Relaxed structures: amorphous SiO2/HfO2 with an oxide layer of 75% Ac and 25% Ta

Each slab has the added oxide between SiO2 below and HfO2 above. Learned potentials melted, quenched and relaxed it. DFT then relaxed only its middle, for up to 12 steps.

A slab (Ac6Hf24O110Si24Ta2), relaxed in r2SCAN:
166
Lattice="10.5 0 0 0 10.5 0 0 0 30" pbc="T T F"
O 4.05 3.231 5.345
O 6.595 4.036 5.418
O 1.349 4.02 5.598
O 7.47 6.649 5.608
O 6.12 1.372 5.755
O 3.249 5.728 5.828
O 5.039 7.69 5.763
Si 5.555 2.891 5.93
O 9.084 4.483 6.016
O 6.96 9.418 5.965
Si 2.902 4.169 6.078
Si 7.578 5.099 6.182
Si 6.583 7.89 6.245
O 8.576 0.774 6.436
Si 0.034 3.964 6.582
Si 3.808 7.034 6.592
Si 7.029 0.372 6.691
O 2.605 8.134 6.702
O 0.534 10.145 6.934
O 0.008 2.388 6.97
Si 9.966 0.881 7.247
O 5.448 2.96 7.536
Si 1.488 8.949 7.588
O 2.979 3.756 7.669
O 6.995 5.216 7.717
O 0.316 5.029 7.774
O 6.71 7.757 7.869
O 4.504 6.445 7.966
O 0.514 7.755 8.144
O 6.599 0.377 8.315
Si 6.077 6.374 8.436
Si 4.164 3.02 8.493
O 2.411 9.719 8.673
O 9.461 0.794 8.776
Si 0.559 6.25 8.785
O 3.743 1.508 8.902
Si 2.506 0.635 9.504
O 1.21 1.623 9.517
O 2.035 6.238 9.49
Si 6.853 9.895 9.547
O 4.663 3.765 9.821
O 9.535 3.211 9.943
O 9.931 5.926 9.912
Si 10.14 1.715 9.955
O 5.991 6.042 9.992
O 5.524 9.404 10.161
O 8.172 9.668 10.347
Si 5.098 4.942 10.85
Si 9.827 4.578 10.876
Si 2.698 6.658 10.915
O 3.646 7.968 10.85
O 2.644 0.166 11.009
O 9.811 0.944 11.356
O 3.689 5.492 11.418
Si 4.96 8.618 11.543
O 0.645 4.258 11.674
O 8.538 4.892 11.832
Si 9.041 10.058 11.763
O 1.513 7.081 11.921
O 10.188 8.913 11.939
O 5.967 4.409 12.069
O 6.018 7.69 12.22
O 4.558 9.88 12.508
Si 3.102 0.118 12.552
Si 7.429 4.16 12.776
Si 0.924 8.287 12.781
O 7.63 2.624 13.024
O 8.041 10.021 12.983
O 2.044 9.464 13.209
O 3.103 1.496 13.273
Ac 1.306 3.246 13.73
O 7.384 5.043 14.21
Ac 7.415 7.803 14.183
O 2.465 5.407 14.291
O 0.58 7.847 14.288
Ac 6.413 1.104 14.463
O 5.832 9.243 14.961
O 10.47 4.05 15.363
Ta 1.841 9.023 15.444
O 3.2 3.205 15.67
Si 6.715 4.639 15.704
O 5.274 5.413 15.689
O 3.102 10.393 15.693
O 0.59 0.054 15.764
Ta 3.367 5.024 15.788
O 6.598 3.078 15.949
O 3.285 7.862 15.902
O 8.926 8.186 16.073
O 8.248 0.556 16.163
Ac 10.243 5.974 16.521
Hf 4.745 9.33 16.579
O 5.276 0.716 16.897
O 7.611 5.353 16.858
Hf 9.568 9.829 16.881
O 1.011 8.403 17.081
O 2.133 5.201 17.198
Ac 2.354 1.575 17.468
O 6.119 8.407 17.651
Ac 7.146 1.671 18.069
O 3.379 9.832 18.585
O 8.899 3.566 18.664
O 8.418 9.901 18.745
O 0.503 10.393 18.74
O 3.556 3.375 18.765
O 8.716 6.813 18.85
Hf 7.56 5.041 18.935
O 0.794 6.538 18.884
O 3.29 6.848 18.952
Hf 1.867 8.382 18.979
O 1.017 3.125 19.114
Hf 7.213 8.227 19.217
Hf 2.137 4.885 19.257
O 6.209 3.702 19.413
O 6.244 6.407 19.68
O 5.603 1.219 19.968
Hf 9.968 3.353 20.342
Hf 9.755 10.12 20.309
Hf 4.604 3.011 20.369
O 5.686 8.758 20.434
Hf 4.31 10.28 20.392
Hf 10.009 6.695 20.461
Hf 4.522 6.945 20.468
O 0.556 8.489 20.52
O 9.069 1.504 20.741
O 0.696 5.007 20.8
O 3.583 4.992 20.845
O 8.596 5.012 20.829
O 3.234 1.466 20.922
O 3.169 8.527 20.912
O 8.549 8.469 20.918
O 9.76 3.247 22.548
O 4.508 6.744 22.547
O 9.758 6.745 22.542
O 9.762 10.25 22.546
O 4.511 3.246 22.553
O 4.513 10.25 22.553
O 1.981 3.247 22.747
O 7.23 3.244 22.746
O 1.977 6.747 22.736
O 7.228 6.746 22.736
O 1.983 10.249 22.747
O 7.23 10.245 22.743
Hf 3.097 1.499 23.038
Hf 8.346 1.496 23.03
Hf 3.094 4.998 23.031
Hf 8.344 4.996 23.025
Hf 3.094 8.496 23.029
Hf 8.344 8.495 23.023
Hf 0.505 3.247 24.136
Hf 5.758 3.245 24.139
Hf 0.505 6.746 24.128
Hf 5.758 6.744 24.131
Hf 0.508 10.245 24.134
Hf 5.759 10.243 24.138
O 4.46 1.499 24.517
O 9.709 1.498 24.508
O 4.459 4.999 24.509
O 9.707 5.002 24.504
O 4.46 8.494 24.503
O 9.71 8.497 24.498
O 1.651 1.497 24.561
O 6.903 1.493 24.557
O 1.65 4.999 24.555
O 6.902 4.997 24.553
O 1.652 8.493 24.553
O 6.904 8.492 24.553

A slab (Ac6Hf24O110Si24Ta2), relaxed in r2SCAN:
166
Lattice="10.5 0 0 0 10.5 0 0 0 30" pbc="T T F"
O 5.556 5.339 5.338
O 2.915 6.08 5.365
O 3.831 10.454 5.378
O 4.749 7.971 5.459
O 6.627 9.704 5.482
O 1.243 9.675 5.613
Si 4.431 6.442 5.844
O 7.293 3.114 5.891
O 9.223 9.119 5.88
Si 5.069 9.499 5.918
O 1.045 4.351 5.999
O 0.517 7.113 5.997
Si 2.395 0.167 6.176
O 1.891 1.73 6.231
O 9.864 2.401 6.302
Si 6.113 4.17 6.337
Si 1.555 5.878 6.255
Si 0.204 8.68 6.389
Si 7.862 9.688 6.558
Si 0.844 2.901 6.735
O 4.822 3.277 6.809
Si 8.362 2.306 6.868
O 8.015 0.734 7.047
O 4.457 6.346 7.458
O 5.171 9.845 7.517
O 6.718 4.893 7.676
O 2.683 10.059 7.663
O 1.917 5.953 7.836
O 7.599 8.615 7.773
O 0.293 8.938 7.996
O 8.348 3.036 8.339
O 0.941 3.118 8.349
Si 4.509 2.993 8.389
Si 3.371 5.82 8.521
Si 4.021 10.445 8.498
O 3.85 1.557 8.588
Si 7.117 3.914 8.919
O 3.652 4.265 8.938
O 0.041 0.959 9.198
O 5.859 2.974 9.296
Si 7.87 8.471 9.354
Si 10.468 9.838 9.353
Si 0.788 2.288 9.748
O 8.487 7.034 9.844
O 8.906 9.614 9.766
O 3.414 6.556 9.924
O 4.137 9.799 9.943
O 6.462 8.584 10.093
O 7.397 4.72 10.274
O 0.923 9.343 10.501
O 2.076 1.806 10.623
O 0.042 3.359 10.743
Si 8.134 5.987 11.028
Si 5.245 9.14 10.957
Ac 2.058 7.803 11.638
Ac 4.891 5.388 11.707
O 9.456 5.486 11.805
O 4.487 8.003 11.767
Si 0.212 4.443 11.944
O 5.766 10.307 11.965
O 1.522 5.372 12.062
Si 2.378 1.699 12.24
O 7.092 6.392 12.164
O 3.311 0.391 12.596
O 3.068 3.058 12.744
O 0.936 1.336 12.963
Si 4.793 0.115 13.226
O 0.011 3.699 13.405
O 5.843 4.045 13.487
O 4.095 6.512 13.807
O 5.331 1.385 14.041
Si 0.284 2.216 14.174
O 4.759 9.314 14.2
O 2.312 8.357 14.261
Ac 2.388 4.669 14.523
Si 3.913 7.962 14.5
Si 5.558 2.891 14.553
Ac 7.867 5.802 14.625
O 9.421 1.731 14.865
O 7.715 8.072 14.864
O 0.295 6.072 15.114
O 1.414 2.481 15.291
O 6.841 2.895 15.578
O 10.36 9.209 15.644
O 4.378 3.327 15.658
O 3.887 7.783 16.123
Ta 1.543 8.686 16.099
O 6.049 5.73 16.301
Hf 8.496 8.829 16.422
O 9.508 4.075 16.537
Hf 8.508 2.253 16.579
Ta 0.147 5.596 16.905
O 1.792 4.682 16.996
O 9.075 6.928 17.066
O 2.153 10.089 17.073
O 8.181 0.333 17.16
Hf 5.547 4.002 17.255
O 1.26 7.405 17.428
Hf 5.236 7.277 17.544
Ac 2.314 2.241 17.666
O 6.962 8.171 17.692
O 7.299 3.383 17.905
O 4.625 2.584 18.507
O 4.863 5.492 18.559
O 9.651 9.057 18.589
O 9.382 2.111 18.845
O 9.934 5.422 18.905
O 4.451 8.617 18.879
Hf 8.7 7.326 19.216
Hf 8.467 0.059 19.303
Hf 8.379 4.007 19.477
O 1.615 0.878 19.572
O 7.345 5.828 19.639
Ac 1.78 8.902 19.665
O 6.586 0.6 19.763
O 1.421 3.601 19.819
O 2.122 6.66 20.204
O 7.561 8.78 20.151
Hf 5.294 2.046 20.39
Hf 5.599 9.147 20.446
Hf 0.344 2.024 20.497
O 6.768 3.503 20.521
Hf 0.759 5.422 20.548
Hf 5.513 5.36 20.53
O 9.586 0.395 20.923
O 9.823 7.059 20.865
O 4.364 0.234 20.972
O 9.631 3.741 21.034
O 4.309 3.791 21.007
O 4.914 7.228 21.004
O 0.437 1.976 22.625
O 5.687 1.976 22.623
O 0.438 5.476 22.627
O 5.688 5.478 22.625
O 0.441 8.971 22.63
O 5.689 8.974 22.625
O 3.161 1.984 22.819
O 8.41 1.975 22.817
O 3.159 5.487 22.821
O 8.411 5.479 22.821
O 3.161 8.981 22.82
O 8.412 8.976 22.82
Hf 4.276 0.232 23.106
Hf 9.526 0.227 23.108
Hf 4.276 3.735 23.107
Hf 9.526 3.727 23.107
Hf 4.278 7.233 23.109
Hf 9.53 7.228 23.112
Hf 1.69 1.982 24.209
Hf 6.938 1.975 24.207
Hf 1.69 5.483 24.213
Hf 6.941 5.477 24.21
Hf 1.693 8.98 24.214
Hf 6.942 8.976 24.21
O 0.395 0.232 24.582
O 2.836 0.234 24.631
O 5.643 0.23 24.581
O 8.086 0.226 24.632
O 0.394 3.732 24.583
O 2.837 3.734 24.633
O 5.644 3.731 24.581
O 8.086 3.724 24.631
O 0.399 7.227 24.588
O 2.842 7.234 24.64
O 5.649 7.228 24.583
O 8.091 7.228 24.638

A slab (Ac6Hf24O110Si24Ta2), relaxed in r2SCAN:
166
Lattice="10.5 0 0 0 10.5 0 0 0 30" pbc="T T F"
O 7.792 6.409 5.398
O 9.318 0.576 5.511
O 5.131 6.697 5.505
O 0.735 9.336 5.535
O 4.4 3.028 5.588
O 6.5 4.325 5.55
O 9.634 3.344 5.681
O 7.236 1.981 5.836
O 1.735 3.892 5.773
O 2.828 7.731 5.795
O 10.344 5.91 5.888
Si 6.416 5.857 5.972
Si 8.843 1.992 6.171
Si 5.953 2.95 6.152
O 9.013 8.357 6.151
Si 9.833 9.723 6.247
Si 0.259 4.372 6.292
Si 9.035 6.769 6.353
Si 2.049 9.017 6.392
Si 3.193 3.701 6.501
O 2.794 10.474 6.5
Si 3.943 6.858 6.608
O 3.531 5.275 6.982
O 3.059 2.506 7.623
O 6.294 5.914 7.601
O 9.304 1.963 7.74
O 5.747 2.725 7.741
O 4.352 7.884 7.844
O 9.842 10.011 7.847
Si 2.815 0.906 7.853
O 0.318 4.396 7.919
O 8.743 6.346 7.926
O 1.593 8.544 7.875
O 1.346 0.961 8.543
Si 10.226 0.905 8.574
O 3.918 0.04 8.738
Si 7.461 5.685 8.703
O 7.516 4.09 9.02
Si 4.261 8.954 9.07
Si 6.09 3.264 9.241
Si 0.943 4.777 9.35
Si 1.486 7.964 9.364
O 2.427 4.199 9.493
O 1.073 6.41 9.481
O 5.029 4.407 9.727
O 5.628 8.795 9.925
O 7.188 6.597 9.996
O 2.996 8.331 10.001
O 9.833 1.399 10.074
O 0.381 8.858 10.09
O 5.981 2.053 10.317
O 0.051 4.062 10.523
Si 3.64 4.289 10.572
Si 6.884 8.013 10.732
O 8.269 8.892 10.729
Si 9.908 2.648 11.144
O 3.69 2.838 11.345
Si 9.792 8.841 11.278
O 3.286 5.493 11.579
Si 4.996 1.824 11.653
O 8.618 2.949 12.001
O 4.531 0.336 12.083
O 10.091 7.474 12.104
O 0.579 2.155 12.244
O 6.317 7.771 12.193
O 10.166 10.111 12.184
Ac 4.058 8.026 12.486
Si 0.504 0.7 13.047
O 5.66 2.429 13.005
Ac 1.728 4.514 13.374
O 1.927 0.343 13.609
Si 10.268 7.291 13.711
O 1.387 7.465 14.048
Ac 7.618 2.926 14.19
O 9.908 5.781 14.173
O 3.711 6.083 14.155
O 9.845 0.918 14.26
O 9.274 8.335 14.444
O 3.474 3.512 14.538
Ac 4.113 1.001 14.619
O 6.343 5.17 14.756
O 6.66 0.635 15.034
O 3.83 8.683 14.972
Hf 8.156 9.859 15.333
Ta 4.674 4.769 15.42
Ta 2.734 7.244 15.545
O 0.483 2.889 15.559
Si 10.285 1.431 15.816
O 6.755 8.441 15.792
O 1.889 5.417 15.888
O 5.395 3.132 16.113
Ac 8.344 6.28 16.117
O 0.779 0.312 16.388
O 8.775 1.248 16.394
O 8.242 3.933 16.749
O 4.379 6.44 16.65
O 1.876 8.103 16.96
O 9.004 9.151 16.981
Hf 1.238 3.992 17.121
O 4.436 10.457 17.21
Hf 5.454 8.419 17.285
Ac 6.446 1.785 17.721
O 2.987 3.265 17.667
Hf 0.545 9.367 17.732
O 10.324 5.159 17.995
O 0.114 2.534 18.222
O 6.97 7.046 18.231
O 10.113 7.644 18.401
O 6.555 9.696 18.484
Hf 8.917 3.755 18.673
O 3.941 8.409 18.788
Hf 8.3 8.756 18.919
O 1.776 0.004 18.977
O 6.901 3.909 19.04
Hf 3.723 10.422 19.037
O 9.704 10.192 19.236
O 2.052 5.186 19.419
O 4.547 1.748 19.487
Hf 3.355 3.469 19.565
O 4.711 4.971 19.773
Hf 0.108 6.316 19.786
Hf 0.165 1.331 19.877
Hf 6.76 5.755 19.939
Hf 3.522 6.693 19.912
O 8.833 5.226 20.022
O 8.981 2.337 20.247
O 1.829 2.429 20.41
O 1.727 7.547 20.384
O 5.412 7.288 20.458
O 8.739 7.628 20.452
O 0.054 1.006 22.017
O 3.551 1.007 22.017
O 7.052 1.008 22.019
O 0.054 6.258 22.009
O 3.555 6.259 22.009
O 7.056 6.259 22.011
O 0.054 3.533 22.207
O 3.551 3.533 22.204
O 7.053 3.535 22.206
O 0.054 8.785 22.207
O 3.559 8.786 22.206
O 7.057 8.787 22.203
Hf 1.802 2.416 22.499
Hf 5.301 2.419 22.496
Hf 8.802 2.418 22.498
Hf 1.806 7.67 22.489
Hf 5.307 7.67 22.49
Hf 8.804 7.67 22.492
Hf 0.055 5.006 23.594
Hf 3.553 5.006 23.592
Hf 7.054 5.006 23.594
Hf 0.054 10.253 23.601
Hf 3.556 10.254 23.6
Hf 7.056 10.254 23.6
O 1.802 1.046 23.975
O 8.806 1.049 23.973
O 5.299 1.051 23.973
O 1.804 3.856 24.024
O 5.302 3.861 24.018
O 8.803 3.858 24.021
O 1.803 6.299 23.962
O 5.304 6.301 23.964
O 8.807 6.299 23.966
O 1.807 9.104 24.02
O 5.309 9.107 24.022
O 8.802 9.105 24.025

A slab (Ac6Hf24O110Si24Ta2), relaxed in r2SCAN:
166
Lattice="10.5 0 0 0 10.5 0 0 0 30" pbc="T T F"
O 3.676 7.601 5.283
O 3.082 10.198 5.417
O 5.307 5.463 5.498
O 2.122 2.226 5.579
O 2.661 4.949 5.573
O 0.123 4.007 5.775
O 5.762 9.239 5.79
Si 3.829 6.07 5.88
O 0.396 0.261 6.008
O 7.866 4.524 6.032
O 7.292 7.121 6.023
Si 4.127 9.036 5.962
O 8.884 2.026 6.133
Si 1.704 3.715 6.136
O 8.358 9.813 6.087
Si 1.979 0.696 6.155
Si 6.698 5.622 6.379
Si 9.169 3.607 6.457
Si 7.172 8.71 6.456
Si 9.377 0.523 6.585
O 3.804 6.419 7.463
O 4.008 9.13 7.579
O 1.901 3.538 7.739
O 2.336 0.606 7.75
O 6.119 5.39 7.931
O 9.402 3.874 8.042
O 7.287 8.563 8.089
O 9.405 0.626 8.212
O 8.967 6.445 8.326
Si 3.455 10.267 8.574
Si 4.685 5.792 8.654
Si 9.754 5.168 8.947
O 0.86 5.498 8.999
Si 8.414 7.812 9
O 4.608 0.813 9.097
Si 2.029 4.318 9.107
O 3.628 4.694 9.329
O 9.617 8.863 9.438
Si 9.648 0.006 9.675
O 2.718 9.543 9.79
O 5.047 6.765 9.864
O 1.747 3.212 10.239
O 0.428 0.797 10.319
O 7.615 7.357 10.348
O 9.227 4.772 10.43
O 8.496 0.312 10.761
Ac 4.44 2.073 10.995
Si 6.12 7.308 10.984
Si 1.013 2.064 11.179
O 5.562 8.804 11.296
O 7.84 2.723 11.626
Si 9.04 3.825 11.725
Ac 2.728 8.72 11.868
Si 7.898 1.119 12.028
O 10.346 2.894 11.952
O 6.358 0.691 12.12
O 2.162 1.599 12.15
O 5.993 6.414 12.306
O 4.184 0.088 12.559
Si 5.623 9.699 12.706
O 3.218 6.384 12.88
O 8.818 4.807 12.996
O 4.569 2.899 13.195
O 8.622 0.782 13.462
O 7.058 9.241 13.483
O 4.679 8.633 13.718
O 1.517 9.783 13.785
O 0.876 7.27 13.936
Si 2.126 6.213 14.036
O 1.431 4.714 14.074
Hf 5.117 6.736 14.13
O 6.931 3.657 14.347
Si 7.891 4.953 14.336
Si 8.22 9.952 14.384
Ac 3.05 1.123 14.521
Si 5.313 3.433 14.493
O 9.556 8.972 14.497
Si 0.651 8.755 14.647
O 7.135 6.329 14.68
O 4.714 4.89 14.913
O 2.928 6.727 15.353
Ta 0.265 4.223 15.501
O 9 4.873 15.554
O 4.857 2.487 15.7
O 0.343 2.459 15.938
O 7.744 9.983 15.905
O 1.23 8.845 16.204
O 5.198 7.396 16.256
O 3.893 9.982 16.554
O 1.329 5.012 16.719
Ac 7.607 7.782 16.827
Hf 3.405 8.016 16.818
O 2.497 1.637 16.995
Ac 4.077 4.344 17.322
O 10.306 7.081 17.521
Hf 0.859 2.135 18.034
Ta 3.775 0.603 18.155
Hf 0.507 8.831 18.193
O 10.441 0.337 18.26
O 4.721 2.199 18.323
O 10.07 3.832 18.292
O 2.771 6.694 18.343
Hf 0.733 5.652 18.643
O 2.57 9.192 18.648
O 2.066 3.795 18.831
O 5.915 4.713 18.777
O 6.335 7.591 18.87
O 5.391 10.321 18.978
O 9.131 8.858 19.151
O 2.547 1.267 19.535
O 9.351 5.847 19.709
O 8.282 2.066 19.768
O 0.886 7.382 19.931
Hf 9.407 0.378 20.148
O 0.233 2.084 20.234
Hf 9.335 3.758 20.183
Hf 6.176 5.964 20.215
Ac 5.991 2.294 20.309
Hf 2.81 8.008 20.348
Hf 5.944 8.937 20.316
O 4.508 7.076 20.541
Hf 2.232 2.965 20.638
Hf 9.364 7.575 20.741
O 4.006 3.882 20.948
O 0.7 4.462 20.922
O 7.548 10.111 20.907
O 7.479 4.419 20.964
O 4.02 9.521 20.975
O 0.304 9.634 20.963
O 7.432 7.45 21.054
O 2.307 0.759 22.548
O 5.807 0.761 22.542
O 9.298 0.761 22.544
O 2.309 6.01 22.552
O 5.811 6.013 22.554
O 9.3 6.011 22.556
O 2.311 3.482 22.741
O 5.808 3.484 22.746
O 9.306 3.485 22.744
O 2.31 8.731 22.744
O 5.813 8.731 22.747
O 9.309 8.731 22.744
Hf 0.559 4.598 23.033
Hf 4.06 4.598 23.035
Hf 7.557 4.601 23.038
Hf 0.558 9.846 23.029
Hf 4.062 9.845 23.027
Hf 7.559 9.847 23.028
Hf 2.309 2.009 24.131
Hf 5.808 2.007 24.131
Hf 9.305 2.01 24.13
Hf 2.31 7.261 24.136
Hf 5.811 7.26 24.14
Hf 9.308 7.261 24.14
O 0.551 0.714 24.5
O 4.061 0.711 24.501
O 7.554 0.714 24.502
O 0.56 5.964 24.507
O 4.059 5.963 24.509
O 7.556 5.964 24.518
O 0.56 3.154 24.553
O 4.056 3.154 24.56
O 7.557 3.156 24.56
O 0.56 8.407 24.558
O 4.06 8.406 24.558
O 7.562 8.409 24.562

A slab (Ac6Hf24O110Si24Ta2), relaxed in r2SCAN:
166
Lattice="10.5 0 0 0 10.5 0 0 0 30" pbc="T T F"
O 2.317 4.683 5.268
O 10.159 4.002 5.431
O 4.77 3.497 5.462
O 4.715 6.122 5.539
O 7.372 3.883 5.82
Si 3.841 4.795 5.861
O 1.594 2.268 6.042
Si 1.159 3.825 6.057
O 6.919 7.622 6.072
O 6.469 1.469 6.294
Si 6.066 3.047 6.345
O 2.811 0.039 6.414
Si 8.874 3.632 6.382
O 8.157 9.908 6.415
Si 5.41 7.195 6.549
O 4.389 8.449 6.617
O 8.982 2.022 6.676
O 9.612 7.793 6.829
Si 7.846 0.887 6.971
Si 8.081 8.376 6.956
Si 2.26 1.358 7.191
Si 3.17 9.232 7.308
O 3.602 4.779 7.46
O 1.856 8.238 7.474
O 1.033 4.197 7.643
O 8.996 4.578 7.705
O 5.712 3.369 7.917
Si 0.318 7.854 7.95
O 3.384 2.216 8.003
O 5.585 6.609 8.064
O 1.217 0.791 8.293
Si 4.162 3.597 8.402
O 7.567 8.204 8.516
O 7.768 0.681 8.557
Si 10.361 4.846 8.557
O 0.245 6.421 8.723
O 3.718 9.927 8.684
O 10.392 9.069 8.926
Si 6.716 6.95 9.212
Si 2.49 0.312 9.536
O 7.544 5.591 9.685
O 4.052 3.993 9.92
Si 7.814 1.194 10.044
O 9.984 4.346 10.034
O 7.925 2.806 10.142
O 3.54 1.225 10.413
Si 8.364 4.36 10.419
O 6.09 7.591 10.545
Si 10.365 9.676 10.455
O 1.401 10.239 10.604
O 9.087 0.282 10.651
O 6.447 0.777 10.86
Si 4.808 0.663 11.285
O 4.496 9.586 11.28
Si 5.006 8.089 11.655
O 10.145 8.612 11.676
Ac 3.214 4.767 11.91
O 3.845 7.053 11.891
O 8.312 4.584 11.993
O 4.777 1.371 12.725
O 2.045 2.712 12.662
O 10.139 6.226 12.95
O 5.84 8.437 13.04
O 10.212 0.816 13.095
Ac 7.953 0.006 13.242
Si 10.242 7.862 13.17
O 4.996 4.071 13.342
Si 9.146 4.968 13.325
Ta 0.733 2.163 13.78
Si 5.318 2.534 13.81
O 10.048 3.672 13.826
O 1.163 8.144 13.897
O 6.885 2.174 14.043
O 8.99 8.364 14.047
O 8.149 5.187 14.534
Si 5.241 8.422 14.579
O 3.615 8.782 14.752
O 4.362 2.447 15.13
O 5.923 9.838 15.129
Si 2.199 7.889 15.152
O 2.615 6.359 15.25
O 5.672 7.088 15.296
O 1.359 1.672 15.452
O 8.531 0.483 15.658
Ac 4.503 4.982 15.862
Ac 3.393 0.478 16.152
Ac 8.376 3.226 16.227
Ac 8.359 6.85 16.26
O 1.669 8.688 16.481
O 10.077 4.992 16.697
Ta 7.096 10.483 16.662
O 6.138 1.565 16.88
O 6.691 4.944 16.87
O 7 8.66 17.168
Hf 0.656 5 18.322
O 10.06 7.11 18.255
O 2.452 0.14 18.398
O 10.045 2.987 18.372
O 7.768 0.304 18.463
O 2.078 3.355 18.457
O 4.877 3.365 18.506
O 2.067 6.583 18.499
O 4.896 6.686 18.454
Hf 0.988 8.512 18.55
O 5.157 10.203 18.514
O 10.399 10.309 18.504
O 7.449 3.256 18.659
O 7.455 6.703 18.742
Hf 0.902 1.563 18.934
Hf 6.211 4.994 18.936
Hf 6.104 1.673 18.99
Hf 6.065 8.3 18.965
O 9.947 5.065 19.944
Hf 3.444 3.388 20.049
Hf 3.426 6.678 20.025
Hf 8.848 3.261 20.112
Hf 8.934 6.861 20.082
Hf 3.612 10.274 20.058
Hf 8.947 10.294 20.088
O 4.618 1.559 20.316
O 4.61 8.464 20.345
O 2.142 8.612 20.285
O 10.017 8.562 20.275
O 10 1.522 20.429
O 4.686 5.052 20.351
O 7.442 8.65 20.446
O 2.141 1.588 20.531
O 7.425 1.561 20.584
O 2.175 5.017 20.562
O 7.476 4.966 20.576
O 3.321 3.303 22.188
O 8.572 3.3 22.191
O 3.316 6.81 22.186
O 8.569 6.799 22.19
O 3.323 10.301 22.184
O 8.574 10.294 22.192
O 0.796 3.303 22.38
O 6.048 3.301 22.385
O 0.792 6.803 22.38
O 6.043 6.801 22.382
O 0.797 10.302 22.379
O 6.048 10.301 22.385
Hf 1.913 1.552 22.669
Hf 7.163 1.55 22.678
Hf 1.91 5.055 22.671
Hf 7.16 5.053 22.676
Hf 1.912 8.553 22.668
Hf 7.162 8.551 22.675
Hf 4.576 3.3 23.772
Hf 9.828 3.3 23.773
Hf 4.573 6.802 23.77
Hf 9.826 6.801 23.772
Hf 4.576 10.3 23.77
Hf 9.831 10.298 23.771
O 3.284 1.553 24.141
O 8.537 1.553 24.147
O 3.281 5.056 24.141
O 8.534 5.053 24.146
O 3.284 8.557 24.142
O 8.534 8.55 24.148
O 0.477 1.55 24.193
O 5.725 1.55 24.198
O 0.475 5.052 24.195
O 5.721 5.052 24.198
O 5.724 8.549 24.198
O 0.477 8.551 24.195
